Relaxed structures: Pt(111) on Ga2O3(01−12) (corundum structure)

The metal film is strained to fit the substrate, and the learned potential PET-MAD placed it. DFT then relaxed the substrate's upper half and the film's two nearest planes, with the rest of the film rigid.

The substrate's slab alone (48 Ga and 72 O atoms), relaxed in r2SCAN+rVV10:
120
Lattice="9.949 0 0 0 10.6219 0 0 0 29.2178" pbc="T T F"
O 0.739 1.563 5.5
O 5.713 1.563 5.5
O 1.745 4.218 5.5
O 6.72 4.218 5.5
O 0.739 6.874 5.5
O 5.713 6.874 5.5
O 1.745 9.529 5.5
O 6.72 9.529 5.5
Ga 2.321 0.678 5.912
Ga 7.296 0.678 5.912
Ga 0.163 3.334 5.913
Ga 5.137 3.334 5.913
Ga 2.321 5.989 5.912
Ga 7.296 5.989 5.912
Ga 0.163 8.645 5.913
Ga 5.137 8.645 5.913
O 3.449 2.147 6.481
O 8.423 2.147 6.481
O 4.01 4.802 6.48
O 8.984 4.802 6.48
O 3.449 7.458 6.481
O 8.423 7.458 6.481
O 4.01 10.113 6.48
O 8.984 10.113 6.48
Ga 4.936 0.983 7.292
Ga 9.91 0.983 7.292
Ga 2.523 3.638 7.292
Ga 7.498 3.638 7.292
Ga 4.936 6.294 7.292
Ga 9.91 6.294 7.292
Ga 2.523 8.949 7.292
Ga 7.498 8.949 7.292
O 1.711 0.244 7.727
O 6.685 0.244 7.727
O 0.774 2.899 7.727
O 5.748 2.899 7.727
O 1.711 5.555 7.727
O 6.685 5.555 7.727
O 0.774 8.21 7.727
O 5.748 8.21 7.727
O 4.207 1.14 9.079
O 9.181 1.14 9.079
O 3.253 3.795 9.079
O 8.228 3.795 9.079
O 4.207 6.451 9.079
O 9.181 6.451 9.079
O 3.253 9.106 9.079
O 8.228 9.106 9.079
Ga 2.483 0.375 9.455
Ga 7.458 0.375 9.455
Ga 0.002 3.031 9.455
Ga 4.977 3.031 9.455
Ga 2.483 5.686 9.455
Ga 7.458 5.686 9.455
Ga 0.002 8.342 9.455
Ga 4.977 8.342 9.455
O 1.51 1.841 10.206
O 6.485 1.841 10.206
O 0.977 4.496 10.206
O 5.951 4.496 10.206
O 1.51 7.152 10.206
O 6.485 7.152 10.206
O 0.977 9.807 10.206
O 5.951 9.807 10.206
Ga 0.002 0.653 10.953
Ga 4.977 0.653 10.953
Ga 2.483 3.308 10.953
Ga 7.457 3.308 10.953
Ga 0.002 5.964 10.953
Ga 4.977 5.964 10.953
Ga 2.483 8.62 10.953
Ga 7.457 8.62 10.953
O 4.207 2.545 11.328
O 9.181 2.545 11.328
O 3.253 5.2 11.328
O 8.228 5.2 11.328
O 4.207 7.856 11.328
O 9.181 7.856 11.328
O 3.253 10.511 11.328
O 8.228 10.511 11.328
O 0.773 0.784 12.68
O 5.747 0.784 12.68
O 1.711 3.44 12.68
O 6.686 3.44 12.68
O 0.773 6.096 12.68
O 5.747 6.096 12.68
O 1.711 8.751 12.68
O 6.686 8.751 12.68
Ga 2.522 0.047 13.114
Ga 7.497 0.047 13.114
Ga 4.935 2.702 13.114
Ga 9.91 2.702 13.114
Ga 2.522 5.358 13.114
Ga 7.497 5.358 13.114
Ga 4.935 8.013 13.114
Ga 9.91 8.013 13.114
O 3.448 1.538 13.925
O 8.423 1.538 13.925
O 4.009 4.193 13.926
O 8.983 4.193 13.926
O 3.448 6.849 13.925
O 8.423 6.849 13.925
O 4.009 9.504 13.926
O 8.983 9.504 13.926
Ga 0.162 0.351 14.493
Ga 5.136 0.351 14.493
Ga 2.321 3.007 14.493
Ga 7.296 3.007 14.493
Ga 0.162 5.662 14.493
Ga 5.136 5.662 14.493
Ga 2.321 8.318 14.493
Ga 7.296 8.318 14.493
O 0.737 2.124 14.905
O 5.712 2.124 14.905
O 1.745 4.779 14.905
O 6.72 4.779 14.905
O 0.737 7.435 14.905
O 5.712 7.435 14.905
O 1.745 10.09 14.905
O 6.72 10.09 14.905

The strained film alone (60 Pt atoms), relaxed in r2SCAN+rVV10:
60
Lattice="9.949 0 0 0 10.6219 0 0 0 29.2178" pbc="T T F"
Pt 9.078 0.311 17.401
Pt 1.782 1.019 17.401
Pt 4.435 1.727 17.401
Pt 7.088 2.435 17.401
Pt 9.741 3.143 17.401
Pt 2.445 3.851 17.401
Pt 5.098 4.559 17.401
Pt 7.752 5.268 17.401
Pt 0.456 5.976 17.401
Pt 3.109 6.684 17.401
Pt 5.762 7.392 17.401
Pt 8.415 8.1 17.401
Pt 1.119 8.808 17.401
Pt 3.772 9.516 17.401
Pt 6.425 10.225 17.401
Pt 3.357 0.449 19.586
Pt 6.01 1.157 19.586
Pt 8.663 1.865 19.586
Pt 1.367 2.573 19.586
Pt 4.02 3.281 19.586
Pt 6.673 3.989 19.586
Pt 9.326 4.697 19.586
Pt 2.03 5.406 19.586
Pt 4.683 6.114 19.586
Pt 7.336 6.822 19.586
Pt 0.04 7.53 19.586
Pt 2.694 8.238 19.586
Pt 5.346 8.946 19.586
Pt 8 9.654 19.586
Pt 0.704 10.363 19.586
Pt 7.578 0.612 21.726
Pt 0.282 1.32 21.726
Pt 2.935 2.028 21.726
Pt 5.588 2.736 21.726
Pt 8.241 3.444 21.726
Pt 0.945 4.153 21.726
Pt 3.598 4.861 21.726
Pt 6.251 5.569 21.726
Pt 8.904 6.277 21.726
Pt 1.608 6.985 21.726
Pt 4.261 7.693 21.726
Pt 6.914 8.401 21.726
Pt 9.567 9.109 21.726
Pt 2.272 9.818 21.726
Pt 4.925 10.526 21.726
Pt 9.125 0.14 23.992
Pt 1.829 0.848 23.992
Pt 4.482 1.556 23.992
Pt 7.136 2.264 23.992
Pt 9.789 2.972 23.992
Pt 2.493 3.68 23.992
Pt 5.146 4.389 23.992
Pt 7.799 5.097 23.992
Pt 0.503 5.805 23.992
Pt 3.156 6.513 23.992
Pt 5.809 7.221 23.992
Pt 8.462 7.929 23.992
Pt 1.166 8.637 23.992
Pt 3.819 9.346 23.992
Pt 6.472 10.054 23.992
